Relaxed surfaces of CdBeSe2 (I-42d)

Miller indices refer to the conventional cell with roughly a = 5.7 Å, c = 10.7 Å. A slab's termination, or an adsorbate's site, needn't be the most stable one. Unless it was free, the lattice is the bulk crystal's, which may come from another functional.

A (102) slab (12 Be, 12 Cd and 24 Se atoms), relaxed in r2SCAN+rVV10:
48
Lattice="5.7131 0 0 0 15.6772 0 0 0 24.6193" pbc="T T F"
Se 4.397 2.272 7.036
Se 4.636 5.856 7.23
Se 3.926 13.674 7.274
Se 4.163 9.413 7.509
Cd 5.409 0.034 7.819
Be 5.422 3.962 7.88
Cd 5.389 11.646 7.877
Be 5.419 7.73 7.962
Cd 2.975 1.872 9.222
Cd 2.941 5.792 9.223
Se 1.438 7.939 9.232
Be 2.9 9.651 9.315
Be 2.967 13.58 9.264
Se 1.2 3.819 9.441
Se 1.82 11.625 9.354
Se 1.563 15.33 9.588
Se 4.383 13.7 11.054
Se 4.696 1.707 11.273
Se 4.005 9.562 11.32
Be 0.1 15.426 11.329
Be 0.067 3.679 11.384
Cd 0.108 11.488 11.386
Se 4.309 5.374 11.495
Cd 0.033 7.576 11.453
Se 1.453 3.812 13.124
Cd 2.89 1.61 13.166
Be 2.923 5.507 13.235
Cd 2.965 13.375 13.233
Se 1.84 7.479 13.346
Be 2.956 9.438 13.29
Se 1.148 15.301 13.299
Se 1.526 11.163 13.565
Se 4.42 9.533 15.031
Se 4.057 5.368 15.179
Se 4.677 13.239 15.266
Be 0.044 15.212 15.304
Se 4.295 1.248 15.387
Cd 0.085 3.395 15.396
Cd 0.119 7.314 15.397
Be 0.111 11.284 15.355
Be 2.563 1.456 16.657
Be 2.566 5.224 16.739
Cd 2.533 13.218 16.742
Cd 2.552 9.153 16.801
Se 1.307 15.45 17.11
Se 1.069 11.19 17.345
Se 1.779 3.33 17.39
Se 1.54 6.914 17.583

A (110) slab (6 Be, 6 Cd and 12 Se atoms), relaxed in r2SCAN+rVV10:
24
Lattice="6.7174 0 0 -1.8584 6.4552 0 0 0 24.9547" pbc="T T F"
Se -0.893 5.436 7.048
Se 3.602 2.707 7.504
Cd 3.114 0.187 7.823
Be 5.595 3.482 7.899
Se 0.329 2.54 9.204
Cd -1.804 6.363 9.339
Be 2.501 3.186 9.375
Se 2.506 5.398 9.746
Se 3.408 2.17 11.204
Cd -0.875 3.156 11.499
Be 1.554 6.394 11.516
Se -0.606 5.784 11.651
Se 2.753 5.784 13.304
Be -1.804 6.394 13.439
Cd 2.484 3.156 13.456
Se 0.049 2.17 13.75
Se -0.852 5.398 15.209
Be -0.858 3.186 15.579
Cd 1.555 6.363 15.615
Se 3.688 2.54 15.751
Cd 6.473 0.187 17.132
Be 2.236 3.482 17.056
Se 0.243 2.707 17.451
Se 2.466 5.436 17.906
